Relaxed structures from a DFT study of the reaction GaCl3(g) + H* → GaCl2* + HCl(g) (exchange with a surface group; the molecule's Cl atom bonds to the surface group's H atom, and the rest of the molecule stays on the surface) at a surface Ga atom on H-covered GaN(0001)

They can include metastable forms and reference structures, such as a clean host or a free molecule. Learned potentials proposed many of the starting structures, and made any amorphous part.

A slab (B3Cl3F9Ga49H18N48), relaxed in r2SCAN+rVV10 with the first 45 atoms held:
130
Lattice="11.0051 0 0 -5.5026 9.5307 0 0 0 27.5" pbc="T T F"
F 3.091 1.156 6
F 8.459 2.099 6
F -0.544 3.099 6
F -2.412 4.332 6
F 2.956 5.276 6
F 4.958 6.276 6
F 3.091 7.509 6
F -2.546 8.453 6
F -0.544 9.453 6
B 3.668 0 6.457
B -1.834 3.177 6.457
B 3.668 6.354 6.457
H 9.171 0 6.987
H 0.917 1.588 6.987
H 6.42 1.588 6.987
H 3.668 3.177 6.987
H 0.917 4.765 6.987
H 6.42 4.765 6.987
H -1.834 6.354 6.987
H -4.585 7.942 6.987
H 0.917 7.942 6.987
N 3.668 0 7.997
N 9.171 0 7.997
N 0.917 1.588 7.997
N 6.42 1.588 7.997
N -1.834 3.177 7.997
N 3.668 3.177 7.997
N 0.917 4.765 7.997
N 6.42 4.765 7.997
N -1.834 6.354 7.997
N 3.668 6.354 7.997
N -4.585 7.942 7.997
N 0.917 7.942 7.997
Ga 1.834 0 8.635
Ga 7.337 0 8.635
Ga -0.917 1.588 8.635
Ga 4.586 1.588 8.635
Ga 1.834 3.177 8.635
Ga 7.337 3.177 8.635
Ga -0.917 4.765 8.635
Ga 4.585 4.765 8.635
Ga -3.668 6.354 8.635
Ga 1.834 6.354 8.635
Ga -0.917 7.942 8.635
Ga 4.585 7.942 8.635
N -0.914 1.585 10.579
N 4.587 1.592 10.579
N 1.835 3.176 10.568
N 7.332 3.177 10.58
N -0.916 4.772 10.58
N 4.587 4.761 10.582
N -3.667 6.355 10.567
N 1.829 6.355 10.581
N -0.915 7.938 10.576
N 4.589 7.946 10.58
N -3.673 9.529 10.576
N 1.832 9.529 10.565
Ga 9.168 -0.001 11.221
Ga 0.919 1.584 11.227
Ga 6.419 1.586 11.226
Ga -1.833 3.178 11.221
Ga 3.669 3.174 11.229
Ga 0.916 4.765 11.221
Ga 6.423 4.769 11.223
Ga -1.834 6.359 11.234
Ga 3.668 6.356 11.221
Ga -4.582 7.943 11.231
Ga 0.911 7.944 11.231
Ga -1.835 9.527 11.222
N 0.923 1.585 13.163
N 6.422 1.581 13.162
N -1.833 3.18 13.184
N 3.665 3.171 13.174
N 0.918 4.76 13.158
N 6.424 4.775 13.162
N -1.838 6.363 13.171
N 3.668 6.356 13.189
N -4.576 7.941 13.165
N 0.91 7.949 13.166
N -1.835 9.526 13.172
N 3.661 9.529 13.155
Ga 4.595 1.578 13.806
Ga 10.1 1.563 13.795
Ga 1.821 3.173 13.828
Ga 7.31 3.176 13.798
Ga 4.602 4.749 13.785
Ga -0.906 4.795 13.805
Ga 1.801 6.358 13.8
Ga -0.916 7.939 13.845
Ga 4.606 7.971 13.8
Ga -3.671 9.527 13.835
Ga 1.834 9.526 13.849
Ga -3.665 6.359 13.859
N 10.092 1.566 15.749
N 4.603 1.591 15.758
N 1.824 3.172 15.758
N 7.318 3.185 15.753
N -0.897 4.786 15.766
N 4.597 4.755 15.774
N -3.668 6.353 15.77
N 1.806 6.35 15.755
N -0.913 7.939 15.785
N 4.597 7.965 15.756
N -3.68 9.528 15.769
N 1.834 9.527 15.757
Ga -1.83 3.178 16.037
Ga 3.658 6.372 16.036
Ga 3.661 0 16.304
Ga 3.652 3.161 16.304
Ga 9.142 0 16.518
Ga 0.912 1.581 16.506
Ga 6.448 1.569 16.503
Ga 0.927 4.753 16.523
Ga 6.452 4.789 16.528
Ga -1.851 6.363 16.526
Ga -4.572 7.929 16.523
Ga 0.921 7.964 16.524
H 0.88 1.614 18.046
H 6.444 1.62 18.043
H 3.665 3.13 18.028
H 9.184 0.006 18.063
H 6.382 4.732 18.071
H 0.967 4.753 18.069
H -1.832 6.322 18.073
H 0.969 7.913 18.068
H 6.381 7.926 18.067
Cl 3.678 0.104 18.659
Ga 3.672 2.272 19.471
Cl 1.869 2.625 20.525
Cl 5.471 2.631 20.528

A slab (B3Cl2F9Ga49H17N48), relaxed in r2SCAN+rVV10 with the first 45 atoms held:
128
Lattice="11.0051 0 0 -5.5026 9.5307 0 0 0 27.5" pbc="T T F"
F 3.091 1.156 6
F 8.459 2.099 6
F -0.544 3.099 6
F -2.412 4.332 6
F 2.956 5.276 6
F 4.958 6.276 6
F 3.091 7.509 6
F -2.546 8.453 6
F -0.544 9.453 6
B 3.668 0 6.457
B -1.834 3.177 6.457
B 3.668 6.354 6.457
H 9.171 0 6.987
H 0.917 1.588 6.987
H 6.42 1.588 6.987
H 3.668 3.177 6.987
H 0.917 4.765 6.987
H 6.42 4.765 6.987
H -1.834 6.354 6.987
H -4.585 7.942 6.987
H 0.917 7.942 6.987
N 3.668 0 7.997
N 9.171 0 7.997
N 0.917 1.588 7.997
N 6.42 1.588 7.997
N -1.834 3.177 7.997
N 3.668 3.177 7.997
N 0.917 4.765 7.997
N 6.42 4.765 7.997
N -1.834 6.354 7.997
N 3.668 6.354 7.997
N -4.585 7.942 7.997
N 0.917 7.942 7.997
Ga 1.834 0 8.635
Ga 7.337 0 8.635
Ga -0.917 1.588 8.635
Ga 4.586 1.588 8.635
Ga 1.834 3.177 8.635
Ga 7.337 3.177 8.635
Ga -0.917 4.765 8.635
Ga 4.585 4.765 8.635
Ga -3.668 6.354 8.635
Ga 1.834 6.354 8.635
Ga -0.917 7.942 8.635
Ga 4.585 7.942 8.635
N 1.826 0 10.574
N -0.913 1.585 10.582
N 4.587 1.591 10.577
N 1.833 3.176 10.565
N 7.334 3.178 10.58
N -0.915 4.77 10.581
N 4.588 4.763 10.58
N -3.667 6.356 10.567
N 1.829 6.354 10.582
N -0.913 7.935 10.575
N 4.588 7.947 10.581
N 1.834 9.529 10.566
Ga 9.169 0 11.226
Ga 0.921 1.586 11.232
Ga 6.421 1.586 11.222
Ga -1.831 3.178 11.223
Ga 3.666 3.176 11.221
Ga 0.918 4.763 11.226
Ga 6.422 4.77 11.223
Ga -1.834 6.357 11.233
Ga 3.668 6.356 11.223
Ga -4.583 7.944 11.232
Ga 0.913 7.944 11.232
Ga -1.838 9.524 11.214
N 9.162 0.001 13.165
N 0.927 1.59 13.169
N 6.424 1.582 13.158
N -1.831 3.179 13.19
N 3.662 3.175 13.157
N 0.923 4.757 13.165
N 6.424 4.775 13.162
N -1.838 6.359 13.169
N 3.668 6.357 13.19
N -4.579 7.942 13.168
N 0.913 7.952 13.17
N -1.843 9.517 13.157
Ga -0.898 1.563 13.802
Ga 4.58 1.577 13.775
Ga 7.312 3.179 13.786
Ga 4.597 4.742 13.79
Ga -0.901 4.795 13.806
Ga 1.802 6.357 13.802
Ga -0.918 7.938 13.839
Ga 4.604 7.97 13.805
Ga -3.673 9.529 13.838
Ga 1.838 3.174 13.853
Ga -3.665 6.36 13.856
Ga 1.832 9.529 13.851
N 4.584 1.577 15.691
N 1.818 0 15.772
N 7.33 0.008 15.782
N -0.905 1.567 15.759
N 1.848 3.176 15.781
N 7.319 3.187 15.759
N -0.895 4.783 15.767
N 4.598 4.754 15.762
N -3.668 6.356 15.77
N 1.808 6.354 15.759
N -0.912 7.927 15.774
N 4.589 7.971 15.765
Ga -1.822 3.178 16.036
Ga 3.661 6.366 16.035
Ga -1.84 9.521 16.303
Ga 6.397 1.584 16.391
Ga 3.673 3.158 16.437
Ga 9.149 0.007 16.528
Ga 0.931 1.591 16.523
Ga 0.936 4.749 16.525
Ga 6.437 4.802 16.511
Ga -1.848 6.361 16.525
Ga -4.573 7.936 16.524
Ga 0.909 7.953 16.528
H 6.163 1.804 17.999
H 9.163 0.031 18.075
H 0.877 1.632 18.069
H 6.376 4.705 18.062
H 0.954 4.769 18.074
H -1.835 6.31 18.071
H 0.968 7.919 18.073
H 6.378 7.921 18.07
Cl 3.739 0.147 18.598
Ga 4.439 2.482 18.657
Cl 4.878 2.778 20.716
